Relaxed structures: P42/mnm RuO2(100) on F-43m GaP(110)

3 cells of RuO2(100) on 2 of GaP(110), with [01-1] along [001]; the film is strained by +0.9% and −0.7% in the plane and +0.0% along its normal. The learned potential PET-MAD placed the film on the substrate, for up to three pairs of terminations. DFT then relaxed up to 6 Å on each side of the interface, with the rest of the substrate held and the rest of the film rigid, and the same atoms of each slab alone.

The interface (20 Ga, 36 O, 20 P and 18 Ru atoms), relaxed in r2SCAN+rVV10:
94
Lattice="0 5.4344 0 -7.6854 0 0 0 0 46.08" pbc="T T F"
P -3.849 1.202 7.045
P -0.006 1.202 7.045
Ga -5.77 2.338 7.646
Ga -1.927 2.338 7.646
Ga -3.843 0.001 9.095
Ga -0.001 0.001 9.095
P -5.766 4.078 9.181
P -1.924 4.078 9.181
P -3.843 1.336 11.072
P -0.001 1.336 11.072
Ga -5.763 2.704 11.109
Ga -1.92 2.704 11.109
Ga -3.843 0 13.008
Ga 0 0 13.008
P -5.764 4.076 13.008
P -1.921 4.076 13.008
P -3.843 1.359 14.929
P 0 1.359 14.929
Ga -5.764 2.717 14.929
Ga -1.921 2.717 14.929
Ga -3.843 0 16.851
Ga 0 0 16.851
P -5.764 4.076 16.851
P -1.921 4.076 16.851
P -3.843 1.359 18.772
P 0 1.359 18.772
Ga -5.764 2.717 18.772
Ga -1.921 2.717 18.772
Ga -0.002 5.393 20.644
Ga -3.844 0.031 20.723
P -5.75 4.072 20.699
P -1.938 4.073 20.706
P -7.683 1.335 22.519
Ga -5.795 2.719 22.63
Ga -1.876 2.712 22.635
P -3.841 1.393 22.673
Ga -3.747 5.256 24.424
Ga -0.226 5.427 24.395
P -5.884 4.178 24.509
P -1.926 3.825 24.686
O -0.57 1.239 25.8
O -5.769 3.295 25.874
O -3.549 0.109 26.265
Ru -6.709 1.746 26.984
Ru -4.094 3.673 27.025
Ru -1.636 5.391 26.96
O -7.46 0.126 27.767
O -4.932 2.013 27.802
O -2.365 3.817 27.873
O -2.315 1.108 28.31
O -7.485 2.887 28.261
O -4.922 4.712 28.333
Ru -4.119 0.896 29.153
Ru -1.534 2.664 29.189
Ru -6.674 4.489 29.168
O -5.896 0.672 30.031
O -3.322 2.482 30.05
O -0.765 4.296 30.043
O -5.893 3.386 30.548
O -3.333 5.204 30.537
O -0.76 1.571 30.552
Ru -6.678 1.784 31.418
Ru -4.117 3.6 31.41
Ru -1.56 5.408 31.417
O -7.464 0.177 32.276
O -4.902 1.988 32.276
O -2.341 3.8 32.276
O -2.343 1.082 32.773
O -7.467 2.893 32.773
O -4.905 4.705 32.773
Ru -4.113 0.88 33.643
Ru -1.551 2.692 33.643
Ru -6.675 4.503 33.643
O -5.89 0.674 34.501
O -3.328 2.486 34.501
O -0.766 4.297 34.501
O -0.767 1.578 35.022
O -5.891 3.389 35.022
O -3.329 5.201 35.022
Ru -6.673 1.778 35.886
Ru -4.111 3.59 35.886
Ru -1.549 5.401 35.886
O -7.457 0.17 36.748
O -4.895 1.981 36.748
O -2.333 3.793 36.748
O -2.316 1.056 37.286
O -7.44 2.867 37.286
O -4.878 4.679 37.286
Ru -4.157 0.939 38.129
Ru -1.596 2.75 38.129
Ru -6.719 4.562 38.129
O -5.773 0.503 39.042
O -3.211 2.315 39.042
O -0.649 4.126 39.042

The strained slab of P42/mnm RuO2(100) alone (36 O and 18 Ru atoms), relaxed in r2SCAN+rVV10:
54
Lattice="0 5.4344 0 -7.6854 0 0 0 0 26.88" pbc="T T F"
O -0.639 1.392 6.918
O -5.763 3.204 6.918
O -3.201 5.015 6.918
Ru -1.601 0.033 7.85
Ru -6.724 1.844 7.85
Ru -4.163 3.656 7.85
O -7.443 0.143 8.687
O -4.881 1.955 8.688
O -2.319 3.766 8.688
O -2.339 1.077 9.231
O -7.463 2.888 9.231
O -4.901 4.7 9.231
Ru -4.116 0.874 10.085
Ru -1.554 2.685 10.085
Ru -6.678 4.497 10.085
O -5.898 0.678 10.948
O -3.337 2.49 10.948
O -0.775 4.301 10.948
O -0.776 1.588 11.465
O -5.9 3.399 11.465
O -3.338 5.211 11.465
Ru -6.686 1.794 12.329
Ru -4.125 3.606 12.329
Ru -1.563 5.417 12.329
O -7.471 0.183 13.189
O -4.909 1.994 13.189
O -2.347 3.806 13.189
O -2.349 1.088 13.687
O -7.473 2.9 13.687
O -4.911 4.711 13.687
Ru -4.119 0.887 14.557
Ru -1.558 2.698 14.557
Ru -6.681 4.51 14.557
O -5.896 0.68 15.415
O -3.334 2.492 15.415
O -0.772 4.303 15.415
O -0.773 1.584 15.936
O -5.897 3.395 15.936
O -3.335 5.207 15.936
Ru -6.679 1.784 16.799
Ru -4.117 3.596 16.799
Ru -1.555 5.407 16.799
O -7.463 0.176 17.661
O -4.902 1.987 17.661
O -2.34 3.799 17.661
O -2.323 1.062 18.199
O -7.446 2.873 18.199
O -4.884 4.685 18.199
Ru -4.164 0.945 19.043
Ru -1.602 2.756 19.043
Ru -6.726 4.568 19.043
O -5.779 0.509 19.955
O -3.217 2.321 19.955
O -0.656 4.132 19.955
